Relaxed structures: P212121 Rb2S5(001) on P63/mmc InSe(0001)

3 cells of Rb2S5(001) on 10 of InSe(0001), with [010] along [1-100]; the film is strained by +2.3% and +2.2% in the plane and −1.6% along its normal. The learned potential PET-MAD placed the film on the substrate, for up to three pairs of terminations. DFT then relaxed up to 6 Å on each side of the interface, with the rest of the substrate held and the rest of the film rigid, and the same atoms of each slab alone.

The interface (60 In, 36 Rb, 90 S and 60 Se atoms), relaxed in r2SCAN+rVV10:
246
Lattice="0 6.9726 0 -20.1282 0 0 0 0 64" pbc="T T F"
Se -20.122 2.33 7.493
Se -16.096 2.33 7.493
Se -12.07 2.33 7.493
Se -8.045 2.33 7.493
Se -4.019 2.33 7.493
Se -18.109 5.816 7.493
Se -14.083 5.816 7.493
Se -10.058 5.816 7.493
Se -6.032 5.816 7.493
Se -2.006 5.816 7.493
In -18.11 1.17 8.763
In -14.084 1.17 8.763
In -10.058 1.17 8.763
In -6.033 1.17 8.763
In -2.007 1.17 8.763
In -20.122 4.656 8.763
In -16.097 4.656 8.763
In -12.071 4.656 8.763
In -8.045 4.656 8.763
In -4.02 4.656 8.763
In -18.115 1.162 11.56
In -14.09 1.162 11.56
In -10.064 1.162 11.56
In -6.038 1.162 11.56
In -2.013 1.162 11.56
In -16.102 4.648 11.56
In -12.077 4.648 11.56
In -8.051 4.648 11.56
In -4.026 4.648 11.56
In 0 4.648 11.56
Se -16.102 2.324 12.828
Se -12.077 2.324 12.828
Se -8.051 2.324 12.828
Se -4.026 2.324 12.828
Se 0 2.324 12.828
Se -18.115 5.81 12.828
Se -14.09 5.81 12.828
Se -10.064 5.81 12.828
Se -6.038 5.81 12.828
Se -2.013 5.81 12.828
Se -18.115 1.162 15.957
Se -14.09 1.162 15.957
Se -10.064 1.162 15.957
Se -6.038 1.162 15.957
Se -2.013 1.162 15.957
Se -16.102 4.648 15.957
Se -12.077 4.648 15.957
Se -8.051 4.648 15.957
Se -4.026 4.648 15.957
Se 0 4.648 15.957
In -16.102 2.324 17.225
In -12.077 2.324 17.225
In -8.051 2.324 17.225
In -4.026 2.324 17.225
In 0 2.324 17.225
In -18.115 5.81 17.225
In -14.09 5.81 17.225
In -10.064 5.81 17.225
In -6.038 5.81 17.225
In -2.013 5.81 17.225
In -16.102 2.324 20.016
In -12.077 2.324 20.016
In -8.051 2.324 20.016
In -4.026 2.324 20.016
In 0 2.324 20.016
In -18.115 5.81 20.016
In -14.09 5.81 20.016
In -10.064 5.81 20.016
In -6.038 5.81 20.016
In -2.013 5.81 20.016
Se -18.115 1.162 21.283
Se -14.09 1.162 21.283
Se -10.064 1.162 21.283
Se -6.038 1.162 21.283
Se -2.013 1.162 21.283
Se -16.102 4.648 21.283
Se -12.077 4.648 21.283
Se -8.051 4.648 21.283
Se -4.026 4.648 21.283
Se 0 4.648 21.283
Se -16.102 2.324 24.412
Se -12.077 2.324 24.412
Se -8.051 2.324 24.412
Se -4.026 2.324 24.412
Se 0 2.324 24.412
Se -18.115 5.81 24.412
Se -14.09 5.81 24.412
Se -10.064 5.81 24.412
Se -6.038 5.81 24.412
Se -2.013 5.81 24.412
In -18.116 1.162 25.652
In -14.091 1.162 25.675
In -10.065 1.16 25.666
In -6.036 1.161 25.662
In -2.012 1.162 25.679
In -4.027 4.65 25.693
In 0 4.649 25.697
In -16.103 4.65 25.69
In -12.075 4.65 25.693
In -8.051 4.65 25.692
In -18.125 1.134 28.409
In -10.056 1.131 28.44
In -6.039 1.131 28.43
In -14.103 1.143 28.46
In -2.002 1.151 28.467
In -0.002 4.649 28.505
In -16.106 4.651 28.49
In -12.075 4.669 28.498
In -8.052 4.652 28.493
In -4.035 4.668 28.497
Se -20.103 2.295 29.728
Se -16.136 2.295 29.707
Se -12.075 2.309 29.706
Se -8.043 2.289 29.698
Se -4.031 2.312 29.716
Se -18.115 5.827 29.754
Se -14.094 5.817 29.76
Se -10.063 5.817 29.772
Se -6.045 5.821 29.767
Se -2.019 5.823 29.763
S -1.728 3.791 32.565
S -15.06 3.864 32.595
S -8.425 4.094 32.656
Rb -18.355 1.072 32.982
Rb -11.667 1.134 33.076
Rb -4.998 1.151 33.052
S -18.562 4.493 33.14
S -5.091 4.618 33.125
S -11.806 4.65 33.117
S -0.36 5.125 33.394
S -13.743 5.175 33.502
S -6.978 5.283 33.542
S -15.035 2.037 33.619
S -1.671 2.002 33.629
S -8.408 2.205 33.559
S -16.105 2.142 35.368
S -9.381 2.217 35.367
S -2.696 2.159 35.403
Rb -16.329 5.647 35.583
Rb -9.606 5.704 35.605
Rb -2.883 5.67 35.581
Rb -19.638 3.355 36.16
Rb -12.905 3.367 36.172
Rb -6.198 3.368 36.174
S -19.438 6.85 36.282
S -6.03 6.849 36.292
S -12.737 6.861 36.29
S -18.35 0.192 37.999
S -11.641 0.192 37.999
S -4.931 0.192 37.999
S -17.156 4.013 38.461
S -10.447 4.013 38.461
S -3.737 4.013 38.461
S -15.187 4.582 38.549
S -8.478 4.582 38.549
S -1.768 4.582 38.549
Rb -14.968 1.065 38.645
Rb -8.259 1.065 38.645
Rb -1.549 1.065 38.645
S -18.41 5.496 39.232
S -11.701 5.496 39.232
S -4.991 5.496 39.232
S -19.235 1.995 41.126
S -12.526 1.995 41.126
S -5.816 1.995 41.126
Rb -15.965 4.555 41.709
Rb -9.256 4.555 41.709
Rb -2.546 4.555 41.709
S -15.754 1.104 41.808
S -9.044 1.104 41.808
S -2.335 1.104 41.808
S -13.791 0.525 41.912
S -7.082 0.525 41.912
S -0.372 0.525 41.912
S -19.298 3.671 42.346
S -12.589 3.671 42.346
S -5.88 3.671 42.346
S -18.174 3.405 44.042
S -11.465 3.405 44.042
S -4.755 3.405 44.042
Rb -18.039 6.88 44.202
Rb -11.329 6.88 44.202
Rb -4.62 6.88 44.202
Rb -14.691 2.253 44.771
Rb -7.981 2.253 44.771
Rb -1.272 2.253 44.771
S -14.807 5.738 44.931
S -8.098 5.738 44.931
S -1.388 5.738 44.931
S -15.942 5.457 46.616
S -9.232 5.457 46.616
S -2.523 5.457 46.616
S -17.152 1.627 47.056
S -10.443 1.627 47.056
S -3.734 1.627 47.056
S -19.119 1.06 47.156
S -12.41 1.06 47.156
S -5.701 1.06 47.156
Rb -19.326 4.576 47.261
Rb -12.616 4.576 47.261
Rb -5.907 4.576 47.261
S -15.893 0.156 47.845
S -9.184 0.156 47.845
S -2.474 0.156 47.845
S -15.061 3.64 49.73
S -8.351 3.64 49.73
S -1.642 3.64 49.73
Rb -18.327 1.096 50.32
Rb -11.618 1.096 50.32
Rb -4.909 1.096 50.32
S -18.548 4.549 50.421
S -11.838 4.549 50.421
S -5.129 4.549 50.421
S -13.805 5.122 50.508
S -7.096 5.122 50.508
S -0.386 5.122 50.508
S -14.998 1.969 50.958
S -8.289 1.969 50.958
S -1.579 1.969 50.958
S -16.101 2.244 52.666
S -9.392 2.244 52.666
S -2.683 2.244 52.666
Rb -16.262 5.722 52.809
Rb -9.553 5.722 52.809
Rb -2.844 5.722 52.809
Rb -19.628 3.441 53.402
Rb -12.918 3.441 53.402
Rb -6.209 3.441 53.402
S -19.487 6.942 53.519
S -12.777 6.942 53.519
S -6.068 6.942 53.519
S -18.373 0.282 55.209
S -11.664 0.282 55.209
S -4.954 0.282 55.209
S -17.132 4.089 55.661
S -10.422 4.089 55.661
S -3.713 4.089 55.661
Rb -15.028 1.017 55.858
Rb -8.318 1.017 55.858
Rb -1.609 1.017 55.858
S -15.155 4.547 55.888
S -8.445 4.547 55.888
S -1.736 4.547 55.888
S -18.355 5.561 56.453
S -11.646 5.561 56.453
S -4.936 5.561 56.453

The strained slab of P212121 Rb2S5(001) alone (36 Rb and 90 S atoms), relaxed in r2SCAN+rVV10:
126
Lattice="0 6.9726 0 -20.1282 0 0 0 0 38.4" pbc="T T F"
S -15.02 3.575 7.239
S -1.601 3.605 7.243
S -8.32 3.655 7.252
Rb -18.362 1.105 7.832
Rb -11.655 1.103 7.824
Rb -4.946 1.114 7.828
S -18.51 4.539 7.844
S -11.807 4.54 7.84
S -5.089 4.554 7.841
S -13.786 5.019 8.053
S -0.356 5.035 8.064
S -7.056 5.063 8.084
S -8.317 1.921 8.425
S -1.601 1.892 8.447
S -15.016 1.873 8.458
S -16.102 2.167 10.176
S -9.39 2.167 10.159
S -2.683 2.172 10.171
Rb -16.284 5.654 10.284
Rb -9.579 5.652 10.283
Rb -2.864 5.659 10.284
Rb -19.625 3.377 10.881
Rb -12.915 3.377 10.879
Rb -6.204 3.376 10.879
S -19.435 6.85 10.998
S -6.017 6.849 10.999
S -12.725 6.851 10.998
S -18.349 0.176 12.715
S -11.64 0.176 12.715
S -4.931 0.176 12.715
S -17.156 3.997 13.177
S -10.446 3.997 13.177
S -3.737 3.997 13.177
S -15.187 4.565 13.265
S -8.477 4.565 13.265
S -1.768 4.565 13.265
Rb -14.968 1.048 13.361
Rb -8.258 1.048 13.361
Rb -1.549 1.048 13.361
S -18.41 5.479 13.949
S -11.7 5.479 13.949
S -4.991 5.479 13.949
S -19.234 1.979 15.843
S -12.525 1.979 15.843
S -5.816 1.979 15.843
Rb -15.965 4.539 16.426
Rb -9.255 4.539 16.426
Rb -2.546 4.539 16.426
S -15.753 1.088 16.524
S -9.044 1.088 16.524
S -2.334 1.088 16.524
S -13.79 0.509 16.629
S -7.081 0.509 16.629
S -0.372 0.509 16.629
S -19.298 3.654 17.063
S -12.588 3.654 17.063
S -5.879 3.654 17.063
S -18.174 3.389 18.759
S -11.464 3.389 18.759
S -4.755 3.389 18.759
Rb -18.038 6.864 18.918
Rb -11.329 6.864 18.918
Rb -4.619 6.864 18.918
Rb -14.69 2.236 19.488
Rb -7.981 2.236 19.488
Rb -1.271 2.236 19.488
S -14.806 5.722 19.647
S -8.097 5.722 19.647
S -1.388 5.722 19.647
S -15.941 5.441 21.333
S -9.232 5.441 21.333
S -2.523 5.441 21.333
S -17.152 1.611 21.772
S -10.442 1.611 21.772
S -3.733 1.611 21.772
S -19.119 1.043 21.873
S -12.409 1.043 21.873
S -5.7 1.043 21.873
Rb -19.325 4.559 21.977
Rb -12.616 4.559 21.977
Rb -5.906 4.559 21.977
S -15.893 0.14 22.562
S -9.183 0.14 22.562
S -2.474 0.14 22.562
S -15.06 3.623 24.446
S -8.351 3.623 24.446
S -1.641 3.623 24.446
Rb -18.327 1.08 25.037
Rb -11.617 1.08 25.037
Rb -4.908 1.08 25.037
S -18.547 4.532 25.137
S -11.838 4.532 25.137
S -5.129 4.532 25.137
S -13.804 5.106 25.225
S -7.095 5.106 25.225
S -0.386 5.106 25.225
S -14.998 1.953 25.674
S -8.288 1.953 25.674
S -1.579 1.953 25.674
S -16.101 2.228 27.383
S -9.391 2.228 27.383
S -2.682 2.228 27.383
Rb -16.262 5.706 27.526
Rb -9.553 5.706 27.526
Rb -2.843 5.706 27.526
Rb -19.627 3.425 28.119
Rb -12.918 3.425 28.119
Rb -6.208 3.425 28.119
S -19.486 6.926 28.235
S -12.777 6.926 28.235
S -6.067 6.926 28.235
S -18.372 0.265 29.926
S -11.663 0.265 29.926
S -4.954 0.265 29.926
S -17.131 4.072 30.377
S -10.422 4.072 30.377
S -3.712 4.072 30.377
Rb -15.027 1.001 30.575
Rb -8.318 1.001 30.575
Rb -1.608 1.001 30.575
S -15.154 4.53 30.604
S -8.444 4.53 30.604
S -1.735 4.53 30.604
S -18.354 5.545 31.17
S -11.645 5.545 31.17
S -4.936 5.545 31.17
